Relaxed crystal structures

HfTi3CN3 (Pm-3m), relaxed in r2SCAN:
{"group": "Pm-3m", "cell": {"a": 4.343}, "sites": [["Hf", "1a", 0, 0, 0], ["Ti", "3c", 0, 0.5, 0.5], ["C", "1b", 0.5, 0.5, 0.5], ["N", "3d", 0.5, 0, 0]]}

HfTi3CN3 (R3m), relaxed in r2SCAN:
{"group": "R3m", "cell": {"a": 3.073, "c": 30.001}, "sites": [["Hf", "3a", 0, 0, 0], ["C", "3a", 0, 0, 0.1266], ["Ti", "3a", 0, 0, 0.2484], ["N", "3a", 0, 0, 0.377], ["Ti", "3a", 0, 0, 0.5003], ["N", "3a", 0, 0, 0.6227], ["Ti", "3a", 0, 0, 0.7537], ["N", "3a", 0, 0, 0.8758]]}

HfZrTi2As2 (I4mm), relaxed in r2SCAN:
{"group": "I4mm", "cell": {"a": 3.762, "c": 14.807}, "sites": [["Hf", "2a", 0, 0, 0], ["Zr", "2a", 0, 0, 0.3589], ["Ti", "4b", 0, 0.5, 0.1787], ["As", "2a", 0, 0, 0.5491], ["As", "2a", 0, 0, 0.8087]]}

ScTiAs (I4/mmm), no spin, relaxed in r2SCAN:
{"group": "I4/mmm", "cell": {"a": 3.814, "c": 14.713}, "sites": [["Sc", "4e", 0, 0, 0.1767], ["Ti", "4c", 0, 0.5, 0], ["As", "4e", 0, 0, 0.3678]]}
